Relaxed point defects in SiN (Pbca)

Each is one defect in a periodic cell, named by the atoms that it adds and removes. Nearby atoms may have rearranged, and its site needn't be the most stable one. Unless it was free, the lattice is the bulk crystal's, which may come from another functional.

One interstitial Si atom (N32Si33, charge +3, atomic moments summing to 0.5 μB), loosely relaxed in r2SCAN:
65
Lattice="0 0 -9.7177 7.3154 5.3149 -4.8588 7.3154 -5.3149 -4.8588" pbc="T T T"
N 13.271 -0.666 -17.595
Si 12.134 0.428 -16.883
N 12.695 0.847 -15.161
Si 9.755 3.077 -14.762
Si 9.857 -2.255 -14.74
Si 8.408 0.407 -14.742
Si 13.591 -0.548 -14.396
N 8.699 -3.358 -14.003
N 9.579 -0.687 -14.022
N 8.696 1.959 -13.995
N 5.074 -3.331 -12.764
N 5.868 -0.62 -12.759
N 13.248 -0.697 -12.733
N 5.037 1.995 -12.737
Si 8.478 -3.146 -12.304
Si 9.876 -0.425 -12.325
Si 8.4 2.219 -12.295
Si 6.174 -2.162 -12.161
Si 12.084 0.395 -11.994
Si 4.734 0.459 -11.988
Si 6.204 3.074 -12.017
N 9.499 -1.957 -11.563
N 8.759 0.679 -11.572
N 9.553 3.327 -11.568
Si 6.974 -3.396 -10.262
N 5.923 -1.978 -10.28
N 5.094 0.669 -10.303
N 12.43 0.675 -10.322
N 5.812 3.344 -10.336
Si 9.882 -2.21 -9.895
Si 1.093 0.401 -9.893
Si 8.463 0.432 -9.885
Si 9.918 3.025 -9.892
Si 13.545 -0.446 -9.587
Si 4.716 2.207 -9.565
Si 4.591 -3.035 -9.483
Si 6.27 -0.343 -9.538
N 8.506 -3.335 -9.218
N 2.253 -0.697 -9.173
N 9.576 -0.692 -9.118
N 8.739 1.977 -9.147
N 5.079 -3.336 -7.866
N 5.952 -0.683 -7.876
N 5.07 1.962 -7.889
Si 2.67 -0.503 -7.508
Si 8.404 2.206 -7.457
Si 8.367 -3.097 -7.391
Si 9.878 -0.442 -7.415
Si 4.785 0.411 -7.157
Si 6.209 -2.217 -7.105
Si 6.207 3.047 -7.125
N 9.54 -2.001 -6.723
N 1.629 0.647 -6.734
N 8.755 0.675 -6.707
N 9.529 3.325 -6.721
N 5.069 0.685 -5.469
N 5.83 3.336 -5.452
N 5.877 -1.961 -5.435
Si 1.266 0.233 -5.106
Si 4.756 -3.108 -4.751
Si 6.208 -0.4 -4.739
Si 4.739 2.203 -4.71
N 2.362 -0.723 -4.263
Si 2.579 -0.444 -2.556
N 1.42 0.669 -1.874

One interstitial Si atom (N32Si33, charge +1, atomic moments summing to 0.4 μB), loosely relaxed in r2SCAN:
65
Lattice="0 0 -9.7177 7.3154 5.3149 -4.8588 7.3154 -5.3149 -4.8588" pbc="T T T"
N 13.209 -0.731 -17.596
Si 12.076 0.386 -16.865
N 12.368 0.635 -15.165
Si 9.857 3.076 -14.782
Si 9.853 -2.236 -14.675
Si 8.437 0.426 -14.7
Si 13.496 -0.551 -14.502
N 8.705 -3.338 -13.969
N 9.575 -0.672 -13.958
N 8.755 1.993 -13.964
N 13.256 -0.708 -12.786
N 5.073 1.913 -12.761
N 5.123 -3.382 -12.732
N 5.882 -0.716 -12.712
Si 9.907 -0.422 -12.282
Si 8.371 2.233 -12.279
Si 8.445 -3.113 -12.238
Si 6.267 -2.264 -12.046
Si 4.727 0.383 -12.008
Si 12.115 0.383 -12
Si 6.15 3.026 -11.99
N 9.558 -1.951 -11.523
N 8.8 0.719 -11.549
N 9.397 3.46 -11.447
N 5.06 0.579 -10.3
N 12.499 0.66 -10.326
N 5.696 3.252 -10.346
N 6.02 -2.081 -10.239
Si 8.478 0.435 -9.868
Si 7.352 -3.435 -9.807
Si 10.005 -2.117 -9.849
Si 1.14 0.421 -9.848
Si 9.945 3.005 -9.806
Si 13.593 -0.473 -9.564
Si 6.274 -0.422 -9.552
Si 4.672 2.128 -9.555
Si 4.68 -3.152 -9.542
N 2.333 -0.698 -9.184
N 9.703 -0.552 -9.135
N 8.716 1.981 -9.126
N 8.822 -3.042 -9.024
N 5.992 -0.713 -7.867
N 5.097 1.924 -7.88
N 4.998 -3.331 -7.839
Si 2.718 -0.457 -7.533
Si 9.906 -0.393 -7.407
Si 8.401 2.227 -7.439
Si 8.457 -3.036 -7.35
Si 6.231 3.058 -7.166
Si 6.226 -2.27 -7.111
Si 4.854 0.381 -7.131
N 1.577 0.623 -6.831
N 8.764 0.707 -6.671
N 9.524 3.355 -6.731
N 9.562 -1.916 -6.635
Si 1.055 -0.34 -5.502
N 5.934 3.314 -5.469
N 5.884 -1.976 -5.432
N 5.113 0.661 -5.449
Si 4.821 -3.142 -4.711
Si 6.231 -0.44 -4.683
Si 4.797 2.211 -4.728
N 2.252 -0.727 -4.292
Si 2.52 -0.405 -2.616
N 1.449 0.712 -1.824

One interstitial Si atom (N32Si33, charge -1, atomic moments summing to 0.4 μB), loosely relaxed in r2SCAN:
65
Lattice="0 0 -9.7177 7.3154 5.3149 -4.8588 7.3154 -5.3149 -4.8588" pbc="T T T"
N 13.16 -0.694 -17.65
Si 12.06 0.412 -16.856
N 12.409 0.692 -15.175
Si 9.771 -2.278 -14.703
Si 8.421 0.431 -14.67
Si 9.866 3.074 -14.652
Si 13.536 -0.48 -14.423
N 8.63 -3.37 -13.962
N 9.524 -0.725 -13.963
N 8.742 1.962 -13.915
N 5.06 1.914 -12.803
N 5.1 -3.362 -12.748
N 5.875 -0.717 -12.747
N 13.18 -0.68 -12.727
Si 8.381 -3.111 -12.258
Si 9.872 -0.454 -12.283
Si 8.356 2.231 -12.182
Si 6.116 3.073 -12.063
Si 6.199 -2.253 -11.975
Si 4.739 0.393 -12.019
Si 12.058 0.421 -12.002
N 9.534 -2.001 -11.551
N 8.75 0.647 -11.557
N 9.6 3.319 -11.535
N 5.48 3.402 -10.45
N 5.839 -1.979 -10.307
N 5.035 0.649 -10.325
N 12.405 0.689 -10.321
Si 9.873 -2.247 -9.864
Si 1.063 0.392 -9.855
Si 8.394 0.438 -9.863
Si 10.032 3.124 -9.849
Si 7.31 2.636 -9.707
Si 4.744 -3.102 -9.562
Si 13.51 -0.467 -9.615
Si 6.221 -0.431 -9.589
Si 4.583 2.158 -9.577
N 8.776 -3.368 -9.117
N 2.213 -0.682 -9.093
N 9.528 -0.722 -9.109
N 9.113 1.889 -8.983
N 5.078 -3.347 -7.873
N 5.892 -0.687 -7.893
N 5.011 1.963 -7.889
Si 8.414 -3.098 -7.45
Si 9.874 -0.45 -7.425
Si 2.551 -0.438 -7.413
Si 8.497 2.208 -7.357
Si 6.232 -2.238 -7.167
Si 4.748 0.405 -7.154
Si 6.256 3.051 -7.245
N 9.513 -1.989 -6.677
N 1.408 0.655 -6.674
N 8.774 0.66 -6.635
N 9.558 3.365 -6.623
N 5.981 -1.98 -5.463
N 5.086 0.647 -5.473
N 5.874 3.318 -5.512
Si 1.077 0.398 -4.977
Si 4.752 2.206 -4.773
Si 4.843 -3.075 -4.722
Si 6.235 -0.427 -4.711
N 2.263 -0.684 -4.241
Si 2.56 -0.427 -2.548
N 1.423 0.682 -1.82

One interstitial Si atom (N32Si33, charge -3, atomic moments summing to 0.3 μB), loosely relaxed in r2SCAN:
65
Lattice="0 0 -9.7177 7.3154 5.3149 -4.8588 7.3154 -5.3149 -4.8588" pbc="T T T"
N 13.121 -0.694 -17.683
Si 12.055 0.41 -16.873
N 12.426 0.684 -15.199
Si 9.771 -2.293 -14.684
Si 8.432 0.442 -14.648
Si 9.843 3.056 -14.639
Si 13.578 -0.509 -14.464
N 8.609 -3.371 -13.947
N 9.513 -0.738 -13.94
N 8.741 1.953 -13.876
N 5.105 -3.363 -12.768
N 5.863 -0.724 -12.762
N 13.17 -0.684 -12.763
N 5.069 1.923 -12.812
Si 9.863 -0.444 -12.261
Si 8.383 -3.11 -12.237
Si 8.309 2.256 -12.094
Si 6.149 3.095 -12.053
Si 6.186 -2.252 -11.97
Si 4.74 0.407 -12.027
Si 12.067 0.409 -12.025
N 9.537 -1.997 -11.539
N 8.759 0.65 -11.522
N 9.646 3.315 -11.546
N 5.422 3.386 -10.464
N 5.784 -1.982 -10.32
N 5.033 0.64 -10.332
N 12.417 0.702 -10.345
Si 9.894 -2.226 -9.852
Si 10.029 3.14 -9.853
Si 1.057 0.389 -9.846
Si 8.353 0.467 -9.823
Si 7.309 2.636 -9.708
Si 4.724 -3.123 -9.574
Si 13.499 -0.478 -9.637
Si 6.246 -0.432 -9.612
Si 4.587 2.142 -9.573
N 8.832 -3.365 -9.105
N 2.205 -0.684 -9.086
N 9.51 -0.715 -9.086
N 9.172 1.904 -8.969
N 5.075 -3.351 -7.886
N 5.878 -0.696 -7.91
N 4.962 1.966 -7.876
Si 8.427 -3.098 -7.454
Si 2.554 -0.441 -7.404
Si 9.878 -0.448 -7.409
Si 8.465 2.186 -7.368
Si 6.302 3.024 -7.334
Si 6.231 -2.239 -7.189
Si 4.742 0.406 -7.161
N 9.507 -1.988 -6.657
N 1.421 0.663 -6.656
N 8.812 0.659 -6.603
N 9.549 3.357 -6.614
N 5.876 3.326 -5.551
N 6.003 -1.978 -5.479
N 5.094 0.65 -5.48
Si 1.052 0.4 -4.953
Si 4.774 2.224 -4.786
Si 4.844 -3.06 -4.74
Si 6.242 -0.423 -4.72
N 2.266 -0.674 -4.235
Si 2.56 -0.441 -2.539
N 1.438 0.688 -1.804

One interstitial N atom (N33Si32, charge +1), loosely relaxed in r2SCAN:
65
Lattice="0 0 -9.7177 7.3154 5.3149 -4.8588 7.3154 -5.3149 -4.8588" pbc="T T T"
N 13.185 -0.644 -17.622
Si 12.057 0.459 -16.875
N 12.358 0.738 -15.18
Si 8.456 0.349 -14.756
Si 9.91 -2.282 -14.722
Si 9.796 3.055 -14.74
Si 13.464 -0.382 -14.446
N 8.714 -3.351 -14.02
N 9.599 -0.732 -14.011
N 8.739 1.877 -14.004
N 5.064 -3.317 -12.771
N 5.886 -0.66 -12.758
N 5.04 2.011 -12.761
N 13.227 -0.59 -12.746
Si 8.393 -3.084 -12.332
Si 9.877 -0.456 -12.328
Si 8.337 2.149 -12.333
Si 6.183 -2.207 -12.022
Si 4.775 0.467 -12.024
Si 12.038 0.471 -12.015
Si 6.178 3.117 -12.039
N 9.564 -2.017 -11.589
N 8.722 0.627 -11.577
N 9.389 3.3 -11.562
N 5.868 3.411 -10.358
N 5.866 -1.958 -10.332
N 5.147 0.711 -10.339
N 12.281 0.723 -10.32
Si 9.902 -2.248 -9.9
Si 8.46 0.408 -9.879
Si 0.983 0.465 -9.929
Si 9.822 3.096 -9.905
Si 4.72 -3.033 -9.568
Si 6.24 -0.432 -9.603
Si 13.45 -0.338 -9.591
Si 4.835 2.241 -9.548
N 1.841 -0.828 -9.167
N 8.757 -3.332 -9.141
N 9.573 -0.71 -9.144
N 8.748 1.949 -9.135
N 5.454 2.048 -7.957
N 5.048 -3.289 -7.883
N 6.027 -0.674 -7.9
N 3.549 0.337 -7.618
Si 8.443 -3.085 -7.452
Si 2.186 -0.516 -7.515
Si 9.885 -0.443 -7.45
Si 8.49 2.241 -7.442
Si 5.083 0.586 -7.16
Si 6.218 -2.225 -7.143
Si 6.371 3.224 -7.133
N 9.576 -1.992 -6.699
N 1.198 0.67 -6.698
N 8.752 0.671 -6.723
N 9.668 3.315 -6.737
N 5.873 -1.96 -5.466
N 5.267 0.763 -5.467
N 5.909 3.424 -5.469
Si 1.066 0.455 -4.991
Si 4.707 -3.035 -4.735
Si 6.268 -0.443 -4.718
Si 4.815 2.269 -4.747
N 2.188 -0.679 -4.285
Si 2.566 -0.434 -2.595
N 1.418 0.669 -1.872

One interstitial N atom (N33Si32, charge -1), loosely relaxed in r2SCAN:
65
Lattice="0 0 -9.7177 7.3154 5.3149 -4.8588 7.3154 -5.3149 -4.8588" pbc="T T T"
N 13.233 -0.711 -17.597
Si 12.104 0.413 -16.864
N 12.391 0.662 -15.165
Si 9.854 -2.199 -14.723
Si 8.427 0.466 -14.721
Si 9.822 3.122 -14.712
Si 13.527 -0.445 -14.425
N 8.716 -3.308 -13.977
N 9.545 -0.653 -13.98
N 8.695 2.013 -13.975
N 5.115 -3.357 -12.754
N 5.84 -0.662 -12.739
N 13.265 -0.723 -12.735
N 5.089 1.979 -12.743
Si 8.367 -3.019 -12.291
Si 9.945 -0.439 -12.307
Si 8.464 2.252 -12.265
Si 6.168 -2.192 -11.976
Si 4.67 0.447 -12.021
Si 12.122 0.359 -11.991
Si 6.233 3.056 -11.978
N 9.551 -1.962 -11.563
N 8.965 0.761 -11.553
N 9.549 3.431 -11.555
N 5.729 -1.975 -10.323
N 4.756 0.665 -10.312
N 12.43 0.692 -10.311
N 5.876 3.316 -10.297
Si 9.901 -2.222 -9.878
Si 1.074 0.468 -9.879
Si 10.026 3.224 -9.894
Si 8.731 0.557 -9.847
Si 4.683 -3.127 -9.553
Si 13.544 -0.44 -9.573
Si 4.701 2.23 -9.565
Si 5.867 -0.44 -9.518
N 7.221 0.383 -9.401
N 8.709 -3.28 -9.149
N 9.765 -0.67 -9.144
N 2.177 -0.648 -9.114
N 9.159 2.033 -9.056
N 5.086 -3.427 -7.882
N 5.456 -0.815 -7.871
N 5.025 1.979 -7.865
Si 8.373 -3.009 -7.465
Si 8.485 2.224 -7.489
Si 9.932 -0.414 -7.433
Si 2.463 -0.33 -7.435
Si 6.14 -2.221 -7.164
Si 6.243 3.026 -7.175
Si 4.615 0.469 -7.104
N 9.525 -1.942 -6.698
N 1.29 0.734 -6.709
N 8.822 0.718 -6.675
N 9.491 3.425 -6.67
N 5.91 3.328 -5.472
N 6.018 -1.979 -5.439
N 5.072 0.674 -5.445
Si 1.054 0.478 -5.011
Si 4.842 -3.052 -4.73
Si 6.233 -0.411 -4.709
Si 4.769 2.228 -4.717
N 2.23 -0.593 -4.294
Si 2.504 -0.366 -2.592
N 1.376 0.754 -1.855

One interstitial N atom (N33Si32, charge -3), loosely relaxed in r2SCAN:
65
Lattice="0 0 -9.7177 7.3154 5.3149 -4.8588 7.3154 -5.3149 -4.8588" pbc="T T T"
N 13.179 -0.648 -17.61
Si 12.014 0.441 -16.879
N 12.319 0.685 -15.175
Si 9.787 3.084 -14.777
Si 10.044 -2.261 -14.708
Si 8.403 0.43 -14.743
Si 13.469 -0.401 -14.44
N 8.752 -3.34 -13.985
N 9.515 -0.675 -13.978
N 8.69 1.981 -13.99
N 5.102 -3.35 -12.772
N 5.851 -0.711 -12.757
N 13.167 -0.69 -12.741
N 5.068 1.96 -12.749
Si 8.405 -3.064 -12.318
Si 9.815 -0.401 -12.289
Si 8.388 2.25 -12.297
Si 6.195 -2.244 -11.991
Si 4.723 0.408 -12
Si 12.034 0.424 -12.005
Si 6.18 3.115 -12.035
N 9.506 -1.951 -11.555
N 8.706 0.728 -11.555
N 9.522 3.363 -11.551
N 5.826 3.438 -10.397
N 5.808 -2.047 -10.328
N 5.106 0.579 -10.343
N 12.397 0.728 -10.332
Si 9.814 -2.216 -9.868
Si 1.087 0.454 -9.87
Si 10.017 3.135 -9.881
Si 8.355 0.548 -9.819
Si 4.671 -3.087 -9.579
Si 6.315 -0.504 -9.609
Si 13.499 -0.389 -9.57
Si 5.373 2.035 -9.456
N 8.713 -3.353 -9.132
N 2.179 -0.692 -9.126
N 9.491 -0.713 -9.12
N 7.1 1.578 -9.078
N 9.415 1.826 -9.013
N 5.056 -3.349 -7.889
N 5.831 -0.721 -7.901
N 4.972 2.01 -7.738
Si 8.269 2.128 -7.679
Si 9.838 -0.402 -7.46
Si 8.428 -3.051 -7.436
Si 2.531 -0.413 -7.446
Si 6.223 -2.231 -7.17
Si 4.74 0.416 -7.132
Si 6.209 3.085 -7.073
N 9.556 -1.959 -6.699
N 1.393 0.698 -6.701
N 8.691 0.674 -6.707
N 9.442 3.352 -6.712
N 6.026 -1.978 -5.459
N 5.05 0.654 -5.426
N 5.812 3.383 -5.404
Si 1.055 0.431 -5.01
Si 4.82 -3.02 -4.741
Si 6.234 -0.419 -4.708
Si 4.7 2.222 -4.711
N 2.18 -0.682 -4.28
Si 2.502 -0.451 -2.576
N 1.398 0.703 -1.846

Si in place of one N atom (N31Si33, charge +1), loosely relaxed in r2SCAN:
64
Lattice="0 0 -9.7177 7.3154 5.3149 -4.8588 7.3154 -5.3149 -4.8588" pbc="T T T"
N 13.574 -0.528 -17.423
Si 12.124 0.475 -16.81
N 12.413 0.672 -15.119
Si 9.952 -2.189 -14.786
Si 9.934 3.027 -14.805
Si 8.441 0.417 -14.749
Si 13.466 -0.435 -14.263
N 8.784 -3.28 -14.128
N 9.578 -0.682 -13.994
N 8.76 1.97 -14.02
N 5.775 -0.566 -12.759
N 5.117 -3.304 -12.694
N 5.075 2.111 -12.688
N 13.089 -0.743 -12.622
Si 8.244 -2.836 -12.527
Si 9.869 -0.461 -12.285
Si 8.474 2.157 -12.317
Si 6.16 -2.065 -12.02
Si 4.701 0.539 -11.981
Si 12.043 0.432 -11.908
Si 6.312 3.061 -11.903
N 9.527 -2.054 -11.607
N 8.672 0.6 -11.586
N 9.694 3.185 -11.617
N 5.894 -1.943 -10.308
N 5.094 0.739 -10.301
N 12.454 0.69 -10.224
N 5.947 3.358 -10.235
Si 9.844 -2.274 -9.913
Si 1.229 0.433 -9.898
Si 8.391 0.402 -9.878
Si 9.9 3.051 -9.886
Si 13.661 -0.388 -9.567
Si 4.79 -3.088 -9.544
Si 6.185 -0.401 -9.546
Si 4.781 2.26 -9.526
N 2.426 -0.707 -9.293
N 9.554 -0.708 -9.182
N 8.739 1.952 -9.165
N 8.739 -3.366 -9.134
N 5.813 -0.685 -7.862
N 5.124 -3.373 -7.849
N 5.073 1.97 -7.838
Si 2.575 -0.573 -7.558
Si 9.917 -0.448 -7.507
Si 8.437 2.209 -7.47
Si 8.431 -3.066 -7.438
Si 6.216 -2.216 -7.113
Si 4.718 0.452 -7.1
Si 6.21 3.056 -7.062
Si 0.541 0.346 -7.033
N 9.625 -1.974 -6.754
N 9.591 3.31 -6.766
N 8.809 0.666 -6.726
N 5.881 -1.94 -5.425
N 5.072 0.742 -5.43
N 5.947 3.365 -5.351
Si 0.961 0.353 -4.8
Si 4.775 -3.062 -4.666
Si 6.197 -0.378 -4.71
Si 4.754 2.284 -4.675
N 2.242 -0.716 -4.294
Si 2.566 -0.43 -2.601
N 1.401 0.667 -1.893

Si in place of one N atom (N31Si33, charge +3, atomic moments summing to 1.1 μB), loosely relaxed in r2SCAN:
64
Lattice="0 0 -9.7177 7.3154 5.3149 -4.8588 7.3154 -5.3149 -4.8588" pbc="T T T"
N 13.573 -0.534 -17.425
Si 12.084 0.472 -16.824
N 12.414 0.688 -15.135
Si 9.953 -2.199 -14.781
Si 9.918 3.029 -14.79
Si 8.443 0.412 -14.749
Si 13.404 -0.467 -14.327
N 8.783 -3.304 -14.105
N 9.571 -0.697 -13.986
N 8.757 1.965 -14.018
N 5.089 -3.31 -12.708
N 13.173 -0.707 -12.66
N 5.82 -0.585 -12.747
N 5.064 2.095 -12.704
Si 8.288 -2.822 -12.528
Si 9.897 -0.454 -12.292
Si 8.458 2.148 -12.327
Si 6.098 -2.094 -11.996
Si 4.722 0.527 -11.984
Si 12.074 0.435 -11.921
Si 6.295 3.027 -11.921
N 9.515 -2.037 -11.596
N 8.73 0.621 -11.574
N 9.606 3.261 -11.598
N 5.891 -1.954 -10.297
N 5.089 0.722 -10.302
N 5.928 3.339 -10.259
N 12.451 0.688 -10.235
Si 9.848 -2.26 -9.901
Si 1.209 0.431 -9.925
Si 8.403 0.405 -9.875
Si 9.884 3.042 -9.878
Si 6.2 -0.402 -9.551
Si 13.649 -0.39 -9.584
Si 4.774 -3.075 -9.526
Si 4.773 2.236 -9.527
N 2.378 -0.699 -9.26
N 9.554 -0.707 -9.17
N 8.736 1.955 -9.154
N 8.722 -3.357 -9.139
N 5.821 -0.678 -7.866
N 5.107 -3.356 -7.838
N 5.081 1.996 -7.837
Si 2.628 -0.551 -7.555
Si 9.901 -0.455 -7.497
Si 8.449 2.209 -7.458
Si 8.428 -3.057 -7.432
Si 6.218 -2.208 -7.111
Si 4.765 0.475 -7.096
Si 6.246 3.062 -7.073
Si 0.461 0.322 -7.024
N 9.604 3.315 -6.753
N 9.619 -1.98 -6.743
N 8.812 0.665 -6.72
N 5.893 -1.945 -5.422
N 5.075 0.73 -5.424
N 5.939 3.371 -5.371
Si 1.024 0.369 -4.776
Si 4.777 -3.062 -4.691
Si 6.214 -0.387 -4.711
Si 4.756 2.279 -4.692
N 2.236 -0.721 -4.276
Si 2.591 -0.433 -2.583
N 1.418 0.671 -1.903

Si in place of one N atom (N31Si33, charge +5), loosely relaxed in r2SCAN:
64
Lattice="0 0 -9.7177 7.3154 5.3149 -4.8588 7.3154 -5.3149 -4.8588" pbc="T T T"
N 13.561 -0.548 -17.429
Si 12.031 0.468 -16.85
N 12.395 0.703 -15.16
Si 9.927 -2.217 -14.78
Si 8.427 0.398 -14.754
Si 9.88 3.016 -14.771
Si 13.269 -0.52 -14.384
N 8.752 -3.326 -14.091
N 9.555 -0.713 -13.987
N 8.724 1.951 -14.018
N 5.035 -3.316 -12.733
N 13.237 -0.679 -12.71
N 5.85 -0.612 -12.74
N 5.031 2.069 -12.727
Si 8.292 -2.837 -12.524
Si 9.897 -0.464 -12.305
Si 8.418 2.13 -12.337
Si 6.028 -2.127 -11.984
Si 4.727 0.503 -11.992
Si 12.089 0.433 -11.937
Si 6.25 2.987 -11.943
Si 7.683 -5.015 -11.841
N 9.478 -2.031 -11.591
N 8.775 0.638 -11.564
N 9.478 3.333 -11.579
N 5.866 -1.973 -10.294
N 5.072 0.694 -10.309
N 5.871 3.305 -10.289
N 12.436 0.672 -10.249
Si 9.842 -2.253 -9.9
Si 1.173 0.424 -9.938
Si 8.4 0.396 -9.877
Si 9.847 3.02 -9.88
Si 6.201 -0.418 -9.567
Si 13.629 -0.404 -9.602
Si 4.742 -3.065 -9.514
Si 4.736 2.191 -9.528
N 2.316 -0.703 -9.227
N 9.545 -0.715 -9.165
N 8.699 -3.355 -9.143
N 8.711 1.947 -9.148
N 5.822 -0.685 -7.877
N 5.08 -3.35 -7.834
N 5.076 2.006 -7.841
Si 2.662 -0.551 -7.556
Si 9.864 -0.472 -7.492
Si 8.443 2.198 -7.451
Si 8.42 -3.069 -7.425
Si 6.209 -2.216 -7.115
Si 4.812 0.483 -7.097
Si 6.264 3.059 -7.091
N 9.598 -1.995 -6.738
N 8.793 0.655 -6.72
N 9.596 3.301 -6.734
N 5.886 -1.96 -5.428
N 5.07 0.709 -5.424
N 5.917 3.368 -5.399
Si 1.124 0.379 -4.783
Si 4.762 -3.077 -4.725
Si 6.214 -0.41 -4.715
Si 4.743 2.264 -4.716
N 2.238 -0.744 -4.249
Si 2.601 -0.455 -2.555
N 1.427 0.661 -1.904

Si in place of one N atom (N31Si33, charge -1), loosely relaxed in r2SCAN:
64
Lattice="0 0 -9.7177 7.3154 5.3149 -4.8588 7.3154 -5.3149 -4.8588" pbc="T T T"
N 12.928 -0.761 -17.695
Si 12.03 0.46 -16.853
N 12.424 0.676 -15.169
Si 9.938 3.038 -14.767
Si 9.933 -2.182 -14.747
Si 8.404 0.442 -14.717
Si 13.539 -0.405 -14.344
N 8.788 -3.278 -14.063
N 9.564 -0.655 -13.988
N 8.764 1.987 -13.994
N 5.787 -0.647 -12.764
N 5.133 -3.334 -12.733
N 13.063 -0.733 -12.705
N 5.113 1.977 -12.718
Si 8.337 -2.918 -12.401
Si 9.86 -0.397 -12.288
Si 8.447 2.252 -12.298
Si 6.214 -2.144 -12.035
Si 4.733 0.467 -11.976
Si 12.042 0.459 -11.987
Si 6.236 3.15 -11.99
N 9.562 -1.964 -11.555
N 8.673 0.668 -11.581
N 9.727 3.21 -11.583
N 5.913 -1.953 -10.326
N 5.115 0.712 -10.3
N 12.423 0.721 -10.321
N 5.941 3.37 -10.283
Si 9.887 -2.226 -9.86
Si 8.408 0.426 -9.88
Si 9.92 3.071 -9.857
Si 1.163 0.414 -9.785
Si 4.805 -3.092 -9.585
Si 6.231 -0.413 -9.568
Si 13.511 -0.427 -9.571
Si 4.8 2.257 -9.564
N 2.43 -0.704 -9.249
N 8.819 -3.341 -9.055
N 9.549 -0.669 -9.14
N 8.753 1.966 -9.146
N 5.147 -3.346 -7.9
N 5.942 -0.688 -7.876
N 5.107 1.946 -7.884
Si 2.677 -0.519 -7.507
Si 8.404 2.241 -7.461
Si 8.459 -3.083 -7.38
Si 9.855 -0.38 -7.447
Si 6.257 -2.232 -7.128
Si 4.793 0.414 -7.139
Si 6.198 3.08 -7.133
Si 0.707 0.305 -6.938
N 9.603 -1.937 -6.71
N 8.678 0.687 -6.705
N 9.577 3.292 -6.721
N 5.085 0.718 -5.455
N 5.89 -1.942 -5.45
N 5.922 3.331 -5.449
Si 1.067 0.398 -4.796
Si 4.78 -3.064 -4.693
Si 6.192 -0.391 -4.702
Si 4.772 2.264 -4.682
N 2.27 -0.725 -4.211
Si 2.57 -0.442 -2.523
N 1.417 0.664 -1.804

Si in place of one N atom (N31Si33, charge -3), loosely relaxed in r2SCAN:
64
Lattice="0 0 -9.7177 7.3154 5.3149 -4.8588 7.3154 -5.3149 -4.8588" pbc="T T T"
N 12.745 -0.735 -17.705
Si 11.95 0.509 -16.853
N 12.403 0.689 -15.176
Si 9.97 -2.178 -14.743
Si 8.422 0.434 -14.677
Si 9.91 3.044 -14.732
Si 13.556 -0.385 -14.39
N 8.852 -3.259 -14.03
N 9.62 -0.649 -13.984
N 8.773 1.966 -13.961
N 5.789 -0.639 -12.764
N 5.06 -3.283 -12.718
N 13.127 -0.718 -12.738
N 5.165 2.002 -12.747
Si 8.347 -2.965 -12.359
Si 9.96 -0.444 -12.275
Si 8.388 2.193 -12.246
Si 6.356 3.231 -12.065
Si 6.22 -2.151 -12.049
Si 4.75 0.508 -12.003
Si 12.106 0.451 -11.982
N 8.808 0.609 -11.555
N 9.691 3.196 -11.563
N 9.618 -2.01 -11.549
N 5.897 -1.943 -10.335
N 5.113 0.724 -10.322
N 12.509 0.739 -10.33
N 5.982 3.397 -10.322
Si 8.425 0.41 -9.893
Si 9.912 3.052 -9.851
Si 9.895 -2.245 -9.85
Si 1.137 0.42 -9.698
Si 4.788 -3.083 -9.585
Si 6.22 -0.402 -9.591
Si 4.844 2.288 -9.614
Si 13.557 -0.468 -9.499
N 2.456 -0.688 -9.234
N 8.829 -3.375 -9.055
N 9.515 -0.703 -9.112
N 8.777 1.932 -9.111
N 5.168 -3.339 -7.907
N 5.91 -0.677 -7.897
N 5.112 1.955 -7.922
Si 2.626 -0.534 -7.482
Si 8.46 -3.099 -7.376
Si 9.818 -0.373 -7.429
Si 8.388 2.23 -7.437
Si 4.765 0.434 -7.154
Si 6.257 -2.214 -7.138
Si 6.183 3.091 -7.146
Si 0.575 0.213 -7.05
N 9.599 -1.942 -6.702
N 8.62 0.668 -6.682
N 9.547 3.299 -6.692
N 5.889 -1.919 -5.458
N 5.097 0.729 -5.469
N 5.829 3.361 -5.495
Si 1.065 0.391 -4.881
Si 4.795 -3.071 -4.705
Si 6.201 -0.374 -4.697
Si 4.76 2.278 -4.684
N 2.238 -0.743 -4.202
Si 2.541 -0.429 -2.509
N 1.394 0.668 -1.757

Si in place of one N atom (N31Si33, charge +2, atomic moments summing to 0.5 μB), loosely relaxed in r2SCAN:
64
Lattice="0 0 -9.7177 7.3154 5.3149 -4.8588 7.3154 -5.3149 -4.8588" pbc="T T T"
N 13.563 -0.532 -17.425
Si 12.097 0.483 -16.828
N 12.399 0.683 -15.135
Si 9.941 -2.2 -14.771
Si 9.922 3.031 -14.782
Si 8.441 0.412 -14.742
Si 13.416 -0.454 -14.33
N 8.774 -3.298 -14.095
N 9.575 -0.692 -13.986
N 8.757 1.964 -14.013
N 5.775 -0.56 -12.761
N 5.117 -3.303 -12.705
N 13.16 -0.712 -12.664
N 5.069 2.112 -12.7
Si 8.233 -2.808 -12.508
Si 9.885 -0.47 -12.284
Si 8.479 2.149 -12.313
Si 6.146 -2.057 -12.022
Si 4.701 0.543 -11.99
Si 12.069 0.437 -11.924
Si 6.308 3.045 -11.921
N 9.531 -2.057 -11.598
N 8.704 0.601 -11.577
N 9.691 3.185 -11.601
N 5.894 -1.945 -10.311
N 5.079 0.729 -10.306
N 5.938 3.342 -10.255
N 12.458 0.696 -10.238
Si 9.857 -2.267 -9.907
Si 1.214 0.437 -9.903
Si 8.394 0.396 -9.874
Si 9.907 3.023 -9.877
Si 6.186 -0.4 -9.554
Si 13.652 -0.384 -9.578
Si 4.78 -3.071 -9.544
Si 4.77 2.246 -9.531
N 2.378 -0.704 -9.245
N 9.546 -0.716 -9.169
N 8.745 1.942 -9.153
N 8.748 -3.375 -9.133
N 5.129 -3.365 -7.858
N 5.811 -0.677 -7.869
N 5.079 1.991 -7.844
Si 2.595 -0.581 -7.518
Si 9.904 -0.456 -7.496
Si 8.448 2.206 -7.459
Si 8.431 -3.063 -7.432
Si 6.216 -2.205 -7.119
Si 4.738 0.47 -7.1
Si 6.236 3.063 -7.079
Si 0.483 0.348 -7.041
N 9.619 -1.981 -6.739
N 8.809 0.664 -6.717
N 9.594 3.316 -6.745
N 5.888 -1.935 -5.432
N 5.076 0.746 -5.432
N 5.943 3.378 -5.374
Si 1.032 0.358 -4.804
Si 4.787 -3.057 -4.678
Si 6.202 -0.376 -4.711
Si 4.759 2.289 -4.688
N 2.225 -0.743 -4.272
Si 2.577 -0.43 -2.581
N 1.402 0.666 -1.891
